Relaxed structures from a DFT study of these cases:
- Mo (Im-3m)
- pseudomorphic Mo on W(110)

They can include metastable forms and reference structures, such as a clean host or a free molecule. Learned potentials proposed many of the starting structures, and made any amorphous part.

Whole layers (MoW8), relaxed in r2SCAN+rVV10 with the first 2 atoms held:
9
Lattice="2.738 0 0 1.8254 2.5814 0 0 0 37.6" pbc="T T F"
W 0 0 2
W 0.913 1.291 4.236
W 4.562 2.58 6.475
W 3.648 1.289 8.71
W 4.56 2.578 10.947
W 3.646 1.287 13.18
W 4.558 2.577 15.416
W 3.646 1.287 17.661
Mo 4.559 2.578 19.792

Whole layers (MoW8), relaxed in PBEsol with the first 2 atoms held:
9
Lattice="2.7319 0 0 1.8212 2.5756 0 0 0 37.5154" pbc="T T F"
W 0 0 1.996
W 0.911 1.288 4.226
W 1.822 2.575 6.459
W 0.911 1.287 8.688
W 1.822 2.575 10.92
W 0.912 1.287 13.149
W 1.822 2.575 15.381
W 0.912 1.287 17.62
Mo 1.823 2.575 19.737

Whole layers (MoW8), relaxed in rev-vdW-DF2 with the first 2 atoms held:
9
Lattice="2.747 0 0 1.8314 2.5899 0 0 0 37.7237" pbc="T T F"
W 0 0 2.007
W 0.916 1.295 4.249
W 1.832 2.59 6.494
W 0.917 1.294 8.736
W 1.834 2.589 10.98
W 0.918 1.294 13.221
W 1.834 2.589 15.466
W 0.919 1.294 17.718
Mo 1.835 2.589 19.849

Whole layers (MoW8), relaxed in RPBE with the first 2 atoms held:
9
Lattice="2.7691 0 0 1.8461 2.6108 0 0 0 38.0271" pbc="T T F"
W 0 0 2.023
W 0.923 1.305 4.284
W 1.846 2.61 6.548
W 0.923 1.305 8.807
W 1.847 2.61 11.069
W 0.924 1.304 13.328
W 1.847 2.61 15.589
W 0.924 1.304 17.861
Mo 1.848 2.61 20.004

Whole layers (Mo2W8), relaxed in r2SCAN+rVV10 with the first 2 atoms held:
10
Lattice="2.738 0 0 1.8254 2.5814 0 0 0 37.6" pbc="T T F"
W 0 0 2
W 0.913 1.291 4.236
W 4.562 2.58 6.476
W 3.648 1.289 8.71
W 4.56 2.578 10.95
W 3.646 1.286 13.183
W 4.558 2.576 15.42
W 3.645 1.285 17.657
Mo 4.556 2.575 19.894
Mo 3.643 1.284 22.008

Whole layers (Mo2W8), relaxed in PBEsol with the first 2 atoms held:
10
Lattice="2.7319 0 0 1.8212 2.5756 0 0 0 37.5154" pbc="T T F"
W 0 0 1.995
W 0.911 1.288 4.226
W 0.001 0.001 6.459
W 0.913 1.289 8.687
W 0.003 0.002 10.922
W 0.914 1.29 13.15
W 0.004 0.003 15.382
W 0.915 1.291 17.614
Mo 0.005 0.003 19.841
Mo 0.915 1.291 21.935

Whole layers (Mo2W8), relaxed in rev-vdW-DF2 with the first 2 atoms held:
10
Lattice="2.747 0 0 1.8314 2.5899 0 0 0 37.7237" pbc="T T F"
W 0 0 2.007
W 0.916 1.295 4.249
W 0.002 0.001 6.494
W 0.92 1.296 8.735
W 0.006 0.002 10.981
W 0.924 1.297 13.221
W 0.009 0.003 15.465
W 0.925 1.298 17.709
Mo 0.01 0.003 19.951
Mo 0.926 1.298 22.06

Whole layers (Mo2W8), relaxed in RPBE with the first 2 atoms held:
10
Lattice="2.7691 0 0 1.8461 2.6108 0 0 0 38.0271" pbc="T T F"
W 0 0 2.023
W 0.923 1.305 4.284
W 0.001 0.001 6.547
W 0.925 1.307 8.806
W 0.003 0.002 11.07
W 0.927 1.308 13.327
W 0.005 0.003 15.589
W 0.928 1.309 17.85
Mo 0.006 0.003 20.112
Mo 0.928 1.308 22.234

Whole layers (Mo3W8), relaxed in r2SCAN+rVV10 with the first 2 atoms held:
11
Lattice="2.738 0 0 1.8254 2.5814 0 0 0 37.6" pbc="T T F"
W 0 0 2
W 0.913 1.291 4.236
W 2.738 0 6.475
W 3.65 1.291 8.709
W 2.737 0.001 10.948
W 3.65 1.291 13.182
W 2.736 0 15.417
W 3.648 1.289 17.653
Mo 4.558 2.575 19.879
Mo 3.645 1.283 22.11
Mo 4.555 2.571 24.215

Whole layers (Mo3W8), relaxed in PBEsol with the first 2 atoms held:
11
Lattice="2.7319 0 0 1.8212 2.5756 0 0 0 37.5154" pbc="T T F"
W 0 0 1.995
W 0.911 1.288 4.226
W 1.821 2.574 6.459
W 0.91 1.286 8.687
W 1.821 2.572 10.922
W 0.91 1.284 13.151
W 1.82 2.571 15.38
W 0.909 1.282 17.611
Mo 1.82 2.569 19.828
Mo 0.909 1.281 22.044
Mo 1.819 2.568 24.129

Whole layers (Mo3W8), relaxed in rev-vdW-DF2 with the first 2 atoms held:
11
Lattice="2.747 0 0 1.8314 2.5899 0 0 0 37.7237" pbc="T T F"
W 0 0 2.007
W 0.916 1.295 4.249
W 0 0 6.494
W 0.916 1.295 8.735
W 1.832 2.589 10.981
W 0.916 1.294 13.222
W 1.832 2.589 15.464
W 0.916 1.294 17.707
Mo 1.831 2.588 19.936
Mo 0.915 1.293 22.167
Mo 1.831 2.588 24.268

Whole layers (Mo3W8), relaxed in RPBE with the first 2 atoms held:
11
Lattice="2.7691 0 0 1.8461 2.6108 0 0 0 38.0271" pbc="T T F"
W 0 0 2.023
W 0.923 1.305 4.284
W 0.001 0 6.548
W 0.924 1.306 8.806
W 0.001 0.001 11.07
W 0.925 1.307 13.329
W 0.002 0.002 15.589
W 0.925 1.308 17.849
Mo 2.771 0.003 20.097
Mo 3.693 1.309 22.35
Mo 2.771 0.004 24.462

Whole layers (MoW8), relaxed in r2SCAN+rVV10 with the first 2 atoms held:
9
Lattice="2.738 0 0 1.8254 2.5814 0 0 0 37.6" pbc="T T F"
W 0 0 2
W 0.913 1.291 4.236
W 2.737 0.001 6.475
W 3.649 1.292 8.71
W 2.736 0.002 10.947
W 3.648 1.293 13.181
W 2.734 0.003 15.415
Mo 3.647 1.295 17.653
W 2.734 0.005 19.792

Whole layers (MoW8), relaxed in PBEsol with the first 2 atoms held:
9
Lattice="2.7319 0 0 1.8212 2.5756 0 0 0 37.5154" pbc="T T F"
W 0 0 1.996
W 0.911 1.288 4.226
W 1.82 2.575 6.458
W 0.909 1.286 8.687
W 4.551 2.573 10.918
W 3.64 1.285 13.148
W 4.55 2.572 15.378
Mo 3.639 1.285 17.605
W 4.55 2.572 19.73

Whole layers (MoW8), relaxed in rev-vdW-DF2 with the first 2 atoms held:
9
Lattice="2.747 0 0 1.8314 2.5899 0 0 0 37.7237" pbc="T T F"
W 0 0 2.007
W 0.916 1.295 4.249
W 0 0 6.494
W 3.662 1.295 8.736
W 2.747 0 10.979
W 3.662 1.295 13.222
W 2.746 0 15.464
Mo 3.662 1.294 17.705
W 4.577 2.589 19.846

Whole layers (MoW8), relaxed in RPBE with the first 2 atoms held:
9
Lattice="2.7691 0 0 1.8461 2.6108 0 0 0 38.0271" pbc="T T F"
W 0 0 2.023
W 0.923 1.305 4.284
W 0.001 0 6.548
W 0.924 1.305 8.807
W 1.847 2.61 11.068
W 0.925 1.305 13.328
W 1.848 2.61 15.587
Mo 0.925 1.305 17.849
W 1.848 2.61 20.001
